Relaxed point defects in Sr2ZrTiN4 (P4mm)

Each is one defect in a periodic cell, named by the atoms that it adds and removes. Nearby atoms may have rearranged, and its site needn't be the most stable one. Unless it was free, the lattice is the bulk crystal's, which may come from another functional.

N in place of one Zr atom (N33Sr16Ti8Zr7, charge -5), loosely relaxed in r2SCAN:
64
Lattice="-7.9152 -7.9152 0 7.9152 -7.9152 0 0 -7.9152 8.0288" pbc="T T T"
N 0.04 -15.832 0.442
Sr -1.725 -14.061 1.03
Sr 1.817 -14.025 0.98
Sr -2.028 -9.926 1.026
Sr 2.018 -9.918 1.03
Sr -6.083 -9.713 0.982
Sr 6.177 -9.677 1.032
Sr -2.007 -5.901 1.026
Sr 1.998 -5.909 1.031
N -3.98 -11.849 1.15
N 0.006 -7.922 1.128
N -0.004 -11.947 1.206
N 3.935 -11.91 1.151
N -4.027 -7.904 1.204
N 4.074 -7.905 1.209
N -0.003 -3.863 1.206
N 0.079 -15.833 1.807
Zr -0.011 -7.914 3.125
Zr -3.959 -11.871 3.162
Zr 3.957 -11.873 3.163
Zr -0.001 -11.934 3.256
Zr -4.03 -7.915 3.256
Zr 4.019 -7.915 3.254
Zr -0.001 -3.897 3.256
N 1.983 -7.915 3.922
N -3.961 -13.836 4.007
N 3.944 -13.834 4.006
N -5.926 -11.884 3.989
N -2.003 -11.861 4.008
N 1.989 -11.86 3.99
N 5.912 -11.883 4.008
N -3.971 -9.911 4.008
N -0.011 -9.902 3.965
N 3.954 -9.908 4.008
N -2.011 -7.914 3.952
N -0.012 -5.928 3.967
N -0.009 -17.963 4.491
N -2.121 -15.83 4.475
N 2.126 -15.83 4.539
N -0.009 -13.697 4.491
Ti -5.917 -13.825 4.597
Ti 5.902 -13.827 4.614
Ti -2.013 -9.917 4.613
Ti 1.998 -9.92 4.598
Ti -1.958 -17.783 4.769
Ti 1.942 -17.776 4.775
Ti -1.958 -13.877 4.771
Ti 1.942 -13.884 4.776
Sr 0.017 -7.912 6.245
Sr -0.015 -15.827 6.295
N -5.91 -13.832 6.414
N 5.912 -13.831 6.43
N -2 -9.913 6.429
N 2.001 -9.913 6.415
Sr -0.011 -19.806 6.602
N -2.074 -17.899 6.611
N 2.067 -17.918 6.619
Sr -3.975 -15.833 6.589
Sr 3.965 -15.833 6.616
N -2.079 -13.761 6.613
N 2.072 -13.741 6.619
Sr -3.959 -11.859 6.615
Sr -0.012 -11.86 6.603
Sr 3.958 -11.879 6.614

N in place of one Zr atom (N33Sr16Ti8Zr7, charge -2, atomic moments summing to 0.6 μB), loosely relaxed in r2SCAN:
64
Lattice="-7.9152 -7.9152 0 7.9152 -7.9152 0 0 -7.9152 8.0288" pbc="T T T"
N -0.01 -15.844 0.752
Sr -2.006 -13.819 0.989
Sr 2.07 -13.744 0.966
Sr 5.84 -9.994 0.964
Sr -5.92 -9.929 0.983
Sr -1.989 -9.886 0.995
Sr 1.959 -9.869 0.992
Sr -1.977 -5.954 0.993
Sr 1.974 -5.94 0.993
N -3.95 -11.873 1.147
N 3.964 -11.869 1.145
N 0.018 -11.988 1.201
N -4.083 -7.906 1.202
N 0.014 -7.911 1.165
N 4.093 -7.926 1.206
N -0.004 -3.848 1.204
N 0.047 -15.842 1.946
Zr -3.956 -11.874 3.181
Zr 3.962 -11.868 3.188
Zr -0.001 -7.914 3.165
Zr 0.003 -11.914 3.251
Zr -3.999 -7.913 3.252
Zr 4.001 -7.915 3.253
Zr 0.002 -3.913 3.253
N -3.974 -13.835 4.031
N 3.976 -13.83 4.022
N -5.919 -11.885 4.023
N -1.998 -11.858 4.016
N 1.997 -11.859 4.013
N 5.919 -11.883 4.019
N -3.94 -9.912 4.024
N -0.001 -9.892 4.03
N 3.945 -9.908 4.03
N -1.977 -7.915 4.034
N 1.974 -7.913 4.028
N 0.002 -5.937 4.032
N 0.002 -17.934 4.375
N -2.099 -15.828 4.361
N 2.11 -15.826 4.375
N 0.002 -13.718 4.381
Ti -5.924 -13.836 4.637
Ti 5.916 -13.832 4.639
Ti -1.998 -9.91 4.635
Ti 1.993 -9.91 4.637
Ti -1.946 -17.773 4.728
Ti 1.94 -17.773 4.731
Ti -1.945 -13.884 4.727
Ti 1.943 -13.881 4.731
Sr -0.006 -15.828 6.273
Sr -0.009 -7.917 6.301
N -5.942 -13.861 6.479
N 5.938 -13.85 6.472
Sr -3.963 -11.872 6.517
N -1.97 -9.889 6.475
N 1.982 -9.894 6.471
Sr -0.01 -19.776 6.574
N -2.036 -17.866 6.572
N 2.047 -17.871 6.573
Sr -3.947 -15.832 6.576
Sr 3.939 -15.823 6.576
N -2.038 -13.79 6.571
N 2.048 -13.785 6.574
Sr -0.001 -11.883 6.573
Sr 3.954 -11.872 6.553

N in place of one Zr atom (N33Sr16Ti8Zr7, charge -4, atomic moments summing to 0.6 μB), loosely relaxed in r2SCAN:
64
Lattice="-7.9152 -7.9152 0 7.9152 -7.9152 0 0 -7.9152 8.0288" pbc="T T T"
N 0.012 -15.818 0.509
Sr 1.84 -13.971 0.979
Sr -1.855 -13.934 0.989
Sr -2.006 -9.914 1.019
Sr 2.004 -9.913 1.019
Sr -6.027 -9.797 0.984
Sr 6.114 -9.733 1.017
Sr -2.003 -5.905 1.021
Sr 1.98 -5.924 1.022
N -3.954 -11.876 1.146
N 0.008 -7.923 1.148
N -0.002 -11.956 1.206
N 3.944 -11.895 1.156
N -4.052 -7.919 1.204
N 4.088 -7.897 1.211
N 0.009 -3.852 1.201
N 0.062 -15.825 1.826
Zr -0.007 -7.916 3.145
Zr -3.955 -11.874 3.172
Zr 3.958 -11.872 3.174
Zr 0.002 -11.928 3.259
Zr -4.018 -7.917 3.254
Zr 4.016 -7.914 3.256
Zr 0.002 -3.904 3.254
N -3.962 -13.836 4.011
N 3.957 -13.837 4.011
N -5.923 -11.881 3.992
N -1.998 -11.866 4.004
N 1.994 -11.866 4.011
N 5.916 -11.882 4.011
N -3.956 -9.913 4.009
N -0.002 -9.905 3.984
N 3.949 -9.908 4.015
N -1.996 -7.916 3.991
N 1.981 -7.916 3.974
N -0.009 -5.927 3.981
N -2.112 -15.831 4.442
N -0.005 -17.966 4.474
N 2.119 -15.834 4.468
N -0.005 -13.701 4.475
Ti -5.916 -13.827 4.607
Ti 5.904 -13.824 4.617
Ti -2.007 -9.919 4.619
Ti 1.999 -9.92 4.615
Ti -1.954 -17.781 4.76
Ti 1.945 -17.779 4.759
Ti -1.952 -13.88 4.76
Ti 1.942 -13.886 4.764
Sr -0.007 -15.828 6.281
Sr 0.006 -7.903 6.259
N -5.917 -13.833 6.427
N 5.914 -13.827 6.443
N -1.997 -9.916 6.441
N 1.995 -9.906 6.442
Sr -0.005 -19.786 6.587
N -2.068 -17.888 6.602
N 2.07 -17.899 6.603
Sr -3.961 -15.829 6.583
Sr 3.949 -15.844 6.598
N -2.071 -13.773 6.604
N 2.073 -13.765 6.608
Sr -3.956 -11.864 6.605
Sr -0.015 -11.879 6.588
Sr 3.954 -11.874 6.58

N in place of one Ti atom (N33Sr16Ti7Zr8, charge +1), loosely relaxed in r2SCAN:
64
Lattice="-7.9152 -7.9152 0 7.9152 -7.9152 0 0 -7.9152 8.0288" pbc="T T T"
Sr -2.036 -13.839 0.94
Sr -5.933 -9.951 0.923
Sr 5.937 -9.884 0.935
Sr 1.924 -5.98 0.868
Sr 2.011 -13.807 1.02
Sr -2.04 -9.939 1.001
Sr 1.989 -9.927 1.026
Sr -2.011 -5.927 1.015
N 4.058 -11.782 1.104
N 0.055 -15.791 1.183
N -4.011 -11.937 1.209
N -0.049 -11.912 1.196
N -3.992 -7.957 1.198
N 0.012 -7.92 1.161
N 3.929 -7.875 1.164
N 0.05 -3.984 1.167
Zr 4.021 -11.807 3.119
Zr 0.013 -15.812 3.172
Zr -3.983 -11.897 3.231
Zr 0.064 -11.875 3.199
Zr -3.961 -7.851 3.201
Zr -0.013 -7.931 3.175
Zr 3.96 -7.877 3.185
Zr 0.035 -3.953 3.189
N 4.215 -13.785 3.697
N 2.043 -11.604 3.684
N -1.909 -15.714 3.948
N 0.108 -17.735 3.953
N -1.965 -11.946 4.05
N -2 -7.956 4.034
N 1.968 -7.91 3.997
N -0.004 -5.945 3.996
N 6.024 -11.781 4.109
N -4.035 -9.878 4.061
N -0.043 -9.912 4.054
N 4.052 -9.797 4.113
N -3.976 -13.855 4.177
N -5.946 -11.882 4.157
N 1.951 -15.525 4.383
N 0.323 -13.874 4.373
Ti 5.948 -13.838 4.603
Ti -1.995 -9.901 4.644
Ti 1.985 -9.878 4.596
Ti 1.968 -17.868 4.74
Ti -1.96 -17.788 4.651
Ti -5.97 -13.874 4.697
Ti -2.054 -13.856 4.733
N 1.421 -14.409 5.026
N 1.799 -14.027 6.197
N 5.816 -13.86 6.449
N 1.974 -10.008 6.443
N 1.916 -17.865 6.541
N -1.978 -17.812 6.487
Sr 3.981 -15.877 6.529
N -5.996 -13.901 6.517
N -2.032 -13.903 6.535
Sr 3.964 -11.851 6.456
Sr -0.057 -11.846 6.538
N -1.975 -9.884 6.464
Sr -0.038 -19.844 6.597
Sr -0.149 -15.964 6.648
Sr -4.022 -15.87 6.601
Sr -3.984 -11.886 6.591
Sr -0.016 -7.919 6.565

N in place of one Ti atom (N33Sr16Ti7Zr8, charge -1), loosely relaxed in r2SCAN:
64
Lattice="-7.9152 -7.9152 0 7.9152 -7.9152 0 0 -7.9152 8.0288" pbc="T T T"
Sr -1.99 -13.854 0.96
Sr -5.938 -9.882 0.987
Sr -1.97 -9.91 1.009
Sr 1.975 -9.888 0.972
Sr 5.932 -9.881 0.997
Sr -1.996 -5.934 1
N -0.052 -15.84 1.126
Sr 1.994 -13.855 1.092
N -0.013 -11.866 1.136
N 3.99 -11.795 1.112
N -3.889 -7.994 1.101
N -3.967 -11.891 1.186
N 0.021 -7.901 1.181
N 3.945 -7.892 1.186
Sr 1.972 -5.932 1.173
N 0.018 -3.965 1.184
Zr 3.958 -11.864 3.147
Zr -3.939 -7.934 3.134
Zr 0.009 -15.817 3.163
Zr -3.935 -11.866 3.224
Zr 0.029 -11.897 3.176
Zr -0.006 -7.935 3.218
Zr 3.972 -7.918 3.226
Zr -0.013 -3.936 3.219
N 1.996 -16.043 3.722
N 4.193 -13.859 3.66
N 1.998 -11.711 3.848
N -0.142 -13.861 3.892
N -5.94 -11.877 4.025
N 1.974 -7.9 4.036
N 0.003 -5.933 4.025
N -0.026 -17.809 4.102
N -1.992 -15.844 4.101
N -3.972 -13.847 4.057
N -1.976 -11.862 4.082
N 5.945 -11.836 4.099
N -3.922 -9.92 4.123
N -0.011 -9.896 4.082
N 3.981 -9.869 4.109
N -1.957 -7.952 4.113
Ti 1.977 -17.787 4.619
Ti 5.914 -13.851 4.603
Ti 1.978 -9.916 4.636
Ti -1.982 -17.804 4.679
Ti -1.95 -13.851 4.65
Ti -5.942 -13.848 4.674
Ti -1.973 -9.902 4.672
N 1.965 -13.85 5.346
N -1.97 -17.819 6.534
N 1.976 -17.671 6.478
Sr 4.08 -15.955 6.534
Sr -0.129 -15.945 6.549
N -5.95 -13.848 6.507
N -1.886 -13.846 6.505
N 1.946 -13.84 6.498
N 5.781 -13.844 6.462
Sr 4.066 -11.747 6.538
N 1.972 -9.995 6.492
N -1.966 -9.895 6.526
Sr -0.001 -19.795 6.562
Sr -3.966 -15.832 6.56
Sr -3.967 -11.871 6.561
Sr -0.121 -11.754 6.558
Sr -0.004 -7.91 6.565

N in place of one Ti atom (N33Sr16Ti7Zr8, charge -3, atomic moments summing to 1.2 μB), loosely relaxed in r2SCAN:
64
Lattice="-7.9152 -7.9152 0 7.9152 -7.9152 0 0 -7.9152 8.0288" pbc="T T T"
Sr -1.984 -9.887 0.944
Sr 5.943 -9.9 0.938
Sr -1.94 -13.853 0.972
N -0.088 -11.768 1.049
Sr -5.934 -9.889 0.965
Sr 1.98 -9.909 0.982
Sr -1.98 -5.939 0.977
N -0.065 -15.936 1.056
N 4.053 -11.809 1.059
N -3.884 -7.979 1.064
Sr 1.99 -13.847 1.166
N -3.915 -11.847 1.235
N 4.004 -7.95 1.234
N -0.021 -7.943 1.226
N -0.019 -3.936 1.231
Sr 2.003 -5.946 1.327
Zr -0.024 -15.861 3.087
Zr 3.986 -11.85 3.092
Zr -0.029 -11.841 3.079
Zr -3.932 -7.936 3.098
Zr -3.919 -11.842 3.247
Zr 3.999 -7.95 3.247
Zr -0.022 -7.945 3.238
Zr -0.021 -3.933 3.243
N -0.323 -13.851 3.427
N 1.974 -16.101 3.526
N 1.974 -11.574 3.465
N 4.205 -13.849 3.564
N -3.948 -13.854 4.05
N -5.927 -11.878 4.045
N 1.988 -7.914 4.041
N -0.019 -17.828 4.145
N 5.952 -11.853 4.124
N -3.929 -9.901 4.128
N 3.993 -9.889 4.136
N -1.966 -7.936 4.118
N 0.016 -5.94 4.052
N -1.984 -15.864 4.156
N -1.988 -11.842 4.161
N -0.023 -9.877 4.152
Ti 1.979 -17.786 4.602
Ti -1.953 -13.852 4.597
Ti 5.915 -13.852 4.596
Ti 1.979 -9.916 4.588
Ti -1.975 -17.815 4.716
Ti -5.931 -13.853 4.691
Ti -1.98 -9.889 4.71
N 1.858 -13.773 5.784
N 1.988 -10.04 6.45
Sr -0.033 -19.764 6.544
N -1.977 -17.818 6.544
N 1.987 -17.671 6.461
Sr -3.929 -15.865 6.545
N -5.938 -13.852 6.514
N -1.823 -13.854 6.46
N 5.794 -13.854 6.453
Sr -3.926 -11.845 6.544
N -1.986 -9.879 6.539
Sr -0.029 -7.943 6.547
Sr 0.026 -15.809 6.577
Sr 3.935 -15.81 6.577
Sr 0.017 -11.884 6.589
Sr 3.926 -11.901 6.576
N 1.999 -13.871 7.039

N in place of one Ti atom (N33Sr16Ti7Zr8, charge -5), loosely relaxed in r2SCAN:
64
Lattice="-7.9152 -7.9152 0 7.9152 -7.9152 0 0 -7.9152 8.0288" pbc="T T T"
Sr -1.993 -9.899 0.936
Sr 5.92 -9.89 0.932
N -0.1 -15.976 1.026
Sr -1.951 -13.853 0.958
N 4.061 -11.787 1.03
N -0.098 -11.73 1.025
Sr -5.924 -9.896 0.973
Sr 1.993 -9.883 0.969
N -3.851 -8.003 1.033
Sr -1.949 -5.936 0.979
Sr 2.001 -13.851 1.206
N -3.909 -11.838 1.264
N -0.053 -7.965 1.27
N 4.01 -7.947 1.262
N -0.049 -3.906 1.273
Sr 1.972 -5.937 1.362
Zr -0.017 -15.859 3.059
Zr -0.016 -11.849 3.06
Zr 3.998 -11.84 3.069
Zr -3.914 -7.952 3.07
N -0.364 -13.855 3.278
Zr -3.91 -11.842 3.263
Zr -0.02 -7.947 3.269
Zr 4.004 -7.947 3.262
Zr -0.022 -3.926 3.272
N 1.991 -16.153 3.378
N 4.259 -13.855 3.418
N 1.989 -11.556 3.373
N -3.94 -13.853 4.095
N -5.922 -11.877 4.085
N 5.95 -11.849 4.136
N -3.917 -9.905 4.137
N -0.013 -9.885 4.142
N 3.996 -9.886 4.129
N -1.962 -7.941 4.137
N 1.993 -7.913 4.082
N 0.007 -5.937 4.111
N -0.016 -17.821 4.151
N -1.972 -15.859 4.154
N -1.97 -11.847 4.154
Ti 1.981 -17.783 4.586
Ti -1.95 -13.852 4.59
Ti 5.913 -13.852 4.588
Ti 1.982 -9.921 4.584
Ti -1.972 -17.808 4.737
Ti -5.929 -13.852 4.731
Ti -1.969 -9.898 4.735
N 1.902 -13.832 5.827
N 1.991 -17.67 6.445
N 5.785 -13.85 6.445
N 1.99 -10.019 6.444
Sr -0.049 -19.742 6.533
Sr -3.901 -15.879 6.538
N -1.864 -13.854 6.452
Sr -3.898 -11.826 6.536
N -1.938 -9.922 6.549
Sr -0.049 -7.962 6.536
N -1.958 -17.797 6.552
Sr 0.144 -15.662 6.611
Sr 3.729 -15.62 6.565
N -5.934 -13.854 6.552
Sr 3.733 -12.064 6.569
Sr 0.14 -12.029 6.613
N 1.933 -13.847 7.192

N in place of one Ti atom (N33Sr16Ti7Zr8, charge -2, atomic moments summing to 0.6 μB), loosely relaxed in r2SCAN:
64
Lattice="-7.9152 -7.9152 0 7.9152 -7.9152 0 0 -7.9152 8.0288" pbc="T T T"
Sr -1.965 -13.845 0.975
Sr -5.937 -9.892 0.982
Sr -1.987 -9.89 0.966
Sr 1.974 -9.905 0.985
Sr 5.93 -9.895 0.983
Sr -1.972 -5.94 0.96
N -0.061 -15.908 1.071
Sr 1.986 -13.85 1.134
N -0.085 -11.797 1.067
N 4.052 -11.84 1.079
N -3.888 -7.952 1.085
N -3.928 -11.859 1.215
N -0.007 -7.928 1.21
N 3.982 -7.924 1.21
N 0.003 -3.96 1.195
Sr 1.997 -5.942 1.291
Zr -0.014 -15.853 3.105
Zr 3.975 -11.868 3.114
Zr -0.025 -11.842 3.098
Zr -3.948 -7.916 3.123
Zr -3.921 -11.844 3.236
Zr -0.022 -7.936 3.231
Zr 3.997 -7.945 3.234
Zr -0.016 -3.941 3.223
N 1.969 -11.572 3.509
N 1.971 -16.09 3.592
N -0.257 -13.845 3.571
N 4.134 -13.847 3.74
N -3.953 -13.854 4.033
N -5.928 -11.883 4.025
N 1.989 -7.914 4.026
N 0.021 -5.938 4.042
N -0.024 -17.832 4.127
N -1.983 -15.863 4.14
N 5.954 -11.859 4.106
N -3.925 -9.896 4.116
N 3.995 -9.891 4.122
N -1.971 -7.929 4.107
N -1.991 -11.838 4.158
N -0.031 -9.872 4.151
Ti 1.978 -17.792 4.6
Ti -1.943 -13.851 4.607
Ti 5.906 -13.851 4.621
Ti 1.979 -9.913 4.594
Ti -1.977 -17.817 4.7
Ti -5.931 -13.854 4.679
Ti -1.983 -9.885 4.703
N 1.889 -13.804 5.693
Sr -0.024 -19.775 6.547
N -1.98 -17.814 6.54
N 1.991 -17.69 6.462
Sr -3.942 -15.842 6.545
N -5.938 -13.851 6.506
N -1.803 -13.853 6.467
N 5.807 -13.857 6.475
Sr -3.946 -11.868 6.548
N 1.99 -10.036 6.459
N -1.985 -9.881 6.547
Sr -0.015 -7.921 6.547
Sr -0.028 -15.898 6.558
Sr 4.022 -15.914 6.569
Sr -0.072 -11.771 6.556
Sr 3.994 -11.827 6.56
N 2.024 -13.883 6.877

N in place of one Ti atom (N33Sr16Ti7Zr8, charge -4, atomic moments summing to 0.6 μB), loosely relaxed in r2SCAN:
64
Lattice="-7.9152 -7.9152 0 7.9152 -7.9152 0 0 -7.9152 8.0288" pbc="T T T"
Sr -1.974 -9.889 0.941
Sr 5.942 -9.895 0.94
N -0.074 -15.956 1.039
Sr -1.954 -13.854 0.973
N 4.04 -11.769 1.045
N -0.079 -11.748 1.038
Sr -5.945 -9.889 0.969
Sr 1.971 -9.903 0.969
N -3.881 -8.018 1.046
Sr -1.979 -5.938 0.981
Sr 2.008 -13.85 1.192
N -3.906 -11.831 1.251
N 4.008 -7.958 1.252
N -0.036 -7.949 1.251
Sr 1.994 -5.936 1.346
N -0.038 -3.924 1.251
Zr -0.022 -15.857 3.073
Zr -0.022 -11.847 3.073
Zr 3.987 -11.849 3.082
Zr -3.93 -7.939 3.083
N -0.377 -13.852 3.307
Zr -3.911 -11.841 3.258
Zr -0.022 -7.946 3.257
Zr 4.004 -7.948 3.259
Zr -0.021 -3.927 3.257
N 4.264 -13.851 3.432
N 1.977 -16.102 3.484
N 1.977 -11.597 3.477
N -0.019 -17.825 4.148
N -3.943 -13.852 4.084
N -5.924 -11.88 4.056
N 5.949 -11.848 4.127
N -3.926 -9.902 4.13
N -0.02 -9.878 4.147
N 3.99 -9.887 4.133
N -1.967 -7.939 4.126
N 1.991 -7.908 4.055
N 0.007 -5.937 4.086
N -1.976 -15.863 4.17
N -1.977 -11.841 4.168
Ti 1.979 -17.779 4.59
Ti -1.958 -13.852 4.589
Ti 5.919 -13.851 4.58
Ti 1.979 -9.924 4.589
Ti -1.977 -17.813 4.727
Ti -5.932 -13.851 4.713
Ti -1.977 -9.891 4.727
N 1.935 -13.844 5.807
N 1.99 -17.654 6.448
N 5.811 -13.85 6.443
N 1.99 -10.047 6.448
Sr -0.04 -19.744 6.535
N -1.98 -17.819 6.548
Sr -3.915 -15.868 6.537
N -5.946 -13.852 6.536
N -1.852 -13.85 6.456
Sr -3.916 -11.834 6.537
N -1.981 -9.883 6.548
Sr -0.042 -7.959 6.535
Sr 0.084 -15.715 6.59
Sr 3.849 -15.688 6.571
Sr 0.087 -11.989 6.591
Sr 3.849 -12.012 6.57
N 1.957 -13.853 7.123

Sr in place of one N atom (N31Sr17Ti8Zr8, charge +3), loosely relaxed in r2SCAN:
64
Lattice="-7.9152 -7.9152 0 7.9152 -7.9152 0 0 -7.9152 8.0288" pbc="T T T"
Sr -1.986 -13.861 0.923
Sr 1.979 -13.947 0.919
Sr -1.976 -9.89 0.927
Sr 5.94 -9.885 0.922
Sr -5.949 -9.799 0.918
Sr -1.987 -5.944 0.926
Sr 1.973 -10.431 1.13
N -3.956 -7.921 1.149
N -0.054 -7.912 1.072
N 4.027 -7.919 1.077
Sr 1.98 -5.4 1.13
N 0.008 -15.825 1.156
N 0.002 -12.004 1.178
N 3.965 -11.991 1.178
N -3.952 -11.748 1.177
N 0.002 -3.836 1.178
Zr -3.916 -7.916 3.146
Zr 0.031 -7.916 3.097
Zr 3.93 -7.915 3.101
Zr -0.039 -15.831 3.151
Zr -0.016 -11.958 3.191
Zr 3.977 -11.956 3.191
Zr -3.938 -11.791 3.19
Zr -0.016 -3.872 3.192
N -3.979 -13.823 3.908
N 0.023 -9.923 3.905
N 3.937 -9.923 3.908
N 0.022 -5.908 3.904
N -2.008 -15.831 3.974
N -1.979 -11.872 4.032
N 1.979 -11.909 4.024
N 5.936 -11.874 4.032
N -5.936 -11.837 4.024
N -1.945 -7.915 3.963
N 1.98 -7.915 4.006
N 0.042 -17.729 4.12
N 0.042 -13.932 4.119
N 3.915 -13.935 4.117
N -4 -9.811 4.116
Ti -2.057 -17.821 4.595
Ti -5.94 -13.84 4.592
Ti -2.057 -13.84 4.594
Ti 6.011 -13.841 4.59
Ti -1.905 -9.905 4.589
Ti 1.976 -9.906 4.592
Ti 1.978 -17.887 4.727
Ti 1.978 -13.775 4.727
Sr -0.464 -15.831 6.347
Sr 4.419 -15.83 6.337
N -2.094 -17.799 6.413
N -2.091 -13.861 6.412
N 6.055 -13.867 6.408
N -5.938 -13.85 6.409
N -1.862 -9.879 6.407
N 1.981 -9.894 6.409
Sr -4.051 -15.827 6.513
Sr 3.965 -11.84 6.549
Sr 0.089 -7.918 6.509
Sr -0.021 -19.817 6.55
N 1.983 -17.922 6.562
N 1.982 -13.739 6.562
Sr -3.951 -11.91 6.55
Sr -0.019 -11.84 6.55
Sr 1.986 -15.831 7.82

Sr in place of one N atom (N31Sr17Ti8Zr8, charge +5), loosely relaxed in r2SCAN:
64
Lattice="-7.9152 -7.9152 0 7.9152 -7.9152 0 0 -7.9152 8.0288" pbc="T T T"
Sr -5.927 -9.939 0.943
Sr 1.988 -9.85 0.943
Sr -1.897 -13.854 0.968
Sr 1.904 -13.852 0.972
Sr -1.972 -9.898 0.971
Sr 5.943 -9.889 0.972
N 0.072 -7.819 1.081
N 0.073 -4.055 1.08
N 0.041 -15.939 1.181
N -3.839 -11.911 1.21
N 0.039 -11.765 1.181
N 3.89 -11.753 1.154
N -4.026 -8.036 1.155
N 4.075 -7.878 1.21
Sr -2.418 -5.938 1.159
Sr 2.472 -5.936 1.551
Zr 0.017 -7.84 3.133
Zr 0.017 -4.034 3.133
Zr 0.04 -15.94 3.179
Zr -3.819 -11.85 3.238
Zr 0.04 -11.765 3.178
Zr 3.859 -11.783 3.156
Zr -4.056 -8.007 3.157
Zr 4.096 -7.94 3.238
N 3.696 -13.853 3.536
N 0.16 -13.852 3.606
N 5.854 -11.937 3.828
N -2.061 -7.852 3.829
N -5.875 -11.97 3.872
N 2.04 -7.819 3.872
N 0.026 -17.94 4.069
N -1.849 -15.873 4.144
N -3.811 -13.853 4.087
N -1.849 -11.833 4.145
N -3.952 -9.921 4.121
N 3.964 -9.869 4.121
N 0.025 -9.766 4.07
N -0.036 -5.937 4.183
Ti 1.945 -13.852 4.346
N 1.944 -15.832 4.452
N 1.944 -11.872 4.452
Ti -1.985 -17.924 4.603
Ti 5.891 -13.852 4.56
Ti -1.985 -9.781 4.604
Ti 1.996 -17.937 4.685
Ti -5.88 -13.853 4.676
Ti -1.881 -13.852 4.658
Ti 1.996 -9.769 4.685
N -1.98 -17.997 6.432
Sr -0.118 -16.413 6.411
N 5.715 -13.851 6.368
Sr -0.117 -11.292 6.411
N -1.979 -9.708 6.433
N 1.963 -18.007 6.483
N -5.866 -13.852 6.479
N -1.81 -13.852 6.494
N 1.963 -9.698 6.484
Sr 0.019 -19.902 6.57
Sr 4.04 -15.975 6.593
Sr -3.941 -15.817 6.579
Sr -3.941 -11.889 6.579
Sr 4.039 -11.73 6.593
Sr 0.018 -7.803 6.571
Sr 0.293 -13.853 7.671

Sr in place of one N atom (N31Sr17Ti8Zr8, charge +4, atomic moments summing to 0.5 μB), loosely relaxed in r2SCAN:
64
Lattice="-7.9152 -7.9152 0 7.9152 -7.9152 0 0 -7.9152 8.0288" pbc="T T T"
Sr 1.962 -13.953 0.913
Sr -1.983 -13.85 0.918
Sr -1.978 -9.897 0.923
Sr 5.912 -9.9 0.919
Sr -5.935 -9.793 0.914
Sr -1.959 -5.933 0.924
N 0 -15.839 1.15
Sr 1.983 -10.422 1.123
N -3.945 -7.907 1.142
N -0.055 -7.921 1.066
N 4.029 -7.909 1.073
Sr 1.97 -5.409 1.125
N 0.009 -11.997 1.183
N 3.959 -12.005 1.183
N -3.957 -11.757 1.182
N 0.008 -3.819 1.182
Zr -0.086 -15.83 3.135
Zr -3.871 -7.916 3.13
Zr 0.04 -7.915 3.085
Zr 3.922 -7.916 3.093
Zr -0.015 -11.956 3.189
Zr 3.979 -11.952 3.189
Zr -3.937 -11.794 3.189
Zr -0.016 -3.877 3.188
N -3.978 -13.823 3.905
N 0.022 -9.922 3.902
N 3.936 -9.924 3.907
N -1.942 -7.916 3.943
N 0.022 -5.909 3.903
N -2.012 -15.83 3.96
N -1.978 -11.872 4.033
N 5.938 -11.874 4.033
N 1.98 -7.916 4.003
N 0.072 -17.709 4.109
N 0.072 -13.953 4.109
N 3.883 -13.956 4.106
N 1.98 -11.897 4.057
N -5.936 -11.849 4.057
N -4.032 -9.79 4.106
Ti -2.068 -17.822 4.595
Ti -5.94 -13.85 4.601
Ti -2.068 -13.84 4.597
Ti 6.021 -13.84 4.589
Ti -1.894 -9.906 4.589
Ti 1.975 -9.897 4.603
Ti 1.978 -17.939 4.739
Ti 1.978 -13.722 4.74
N -2.092 -17.799 6.406
Sr -0.48 -15.828 6.364
Sr 4.432 -15.833 6.355
N -5.932 -13.862 6.414
N -2.098 -13.862 6.408
N 6.054 -13.872 6.4
N -1.856 -9.874 6.401
N 1.977 -9.883 6.415
Sr -4.051 -15.835 6.521
Sr 0.09 -7.912 6.519
Sr -0.017 -19.843 6.555
N 1.978 -17.934 6.567
N 1.984 -13.726 6.569
Sr -3.954 -11.923 6.556
Sr -0.018 -11.826 6.554
Sr 3.96 -11.814 6.556
Sr 1.986 -15.831 7.823

Sr in place of one Zr atom (N32Sr17Ti8Zr7, charge -2), relaxed in r2SCAN:
64
Lattice="-7.9152 -7.9152 0 7.9152 -7.9152 0 0 -7.9152 8.0288" pbc="T T T"
N 0.036 -15.824 0.725
Sr -1.932 -13.904 0.881
Sr 1.915 -13.918 0.879
Sr -6.006 -9.828 0.881
Sr 5.989 -9.842 0.879
Sr -2.003 -9.915 1.01
Sr 1.988 -9.913 1.01
Sr -2.008 -5.915 1.014
Sr 1.993 -5.918 1.009
N -3.944 -11.877 1.148
N 0.017 -7.913 1.142
N 0.012 -11.945 1.193
N 3.974 -11.862 1.15
N -4.006 -7.916 1.19
N 4.056 -7.916 1.2
N 0.01 -3.887 1.194
Sr -0.007 -15.83 3.099
Zr -3.954 -11.873 3.167
Zr 0.002 -11.9 3.228
Zr 3.961 -11.872 3.17
Zr -3.983 -7.915 3.225
Zr 0.002 -7.915 3.157
Zr 3.989 -7.915 3.234
Zr 0.002 -3.929 3.229
N -3.964 -13.835 4.033
N 3.965 -13.837 4.023
N -5.922 -11.876 4.018
N -1.994 -11.868 4.02
N 1.992 -11.867 4.02
N 5.921 -11.878 4.023
N -3.952 -9.908 4.024
N 0 -9.899 3.996
N 3.95 -9.908 4.031
N -1.985 -7.915 3.994
N 1.982 -7.915 3.995
N -0.002 -5.931 3.997
N -0.001 -17.919 4.339
N -2.091 -15.828 4.345
N 2.088 -15.831 4.33
N -0.001 -13.741 4.339
Ti -5.923 -13.832 4.613
Ti 5.915 -13.834 4.615
Ti -2 -9.911 4.612
Ti 1.992 -9.912 4.616
Ti -1.987 -17.815 4.742
Ti 1.98 -17.812 4.743
Ti -1.988 -13.844 4.748
Ti 1.979 -13.848 4.738
N -5.909 -13.822 6.429
N 5.912 -13.825 6.432
N -2.004 -9.92 6.429
N 2.006 -9.922 6.432
Sr -0.005 -7.916 6.38
Sr -0.012 -15.83 6.477
Sr -0.007 -19.777 6.558
N -2.039 -17.874 6.571
N 2.046 -17.869 6.574
Sr -3.956 -15.831 6.559
Sr 3.938 -15.829 6.558
N -2.039 -13.784 6.577
N 2.043 -13.79 6.57
Sr -3.965 -11.872 6.574
Sr -0.008 -11.88 6.558
Sr 3.952 -11.874 6.573
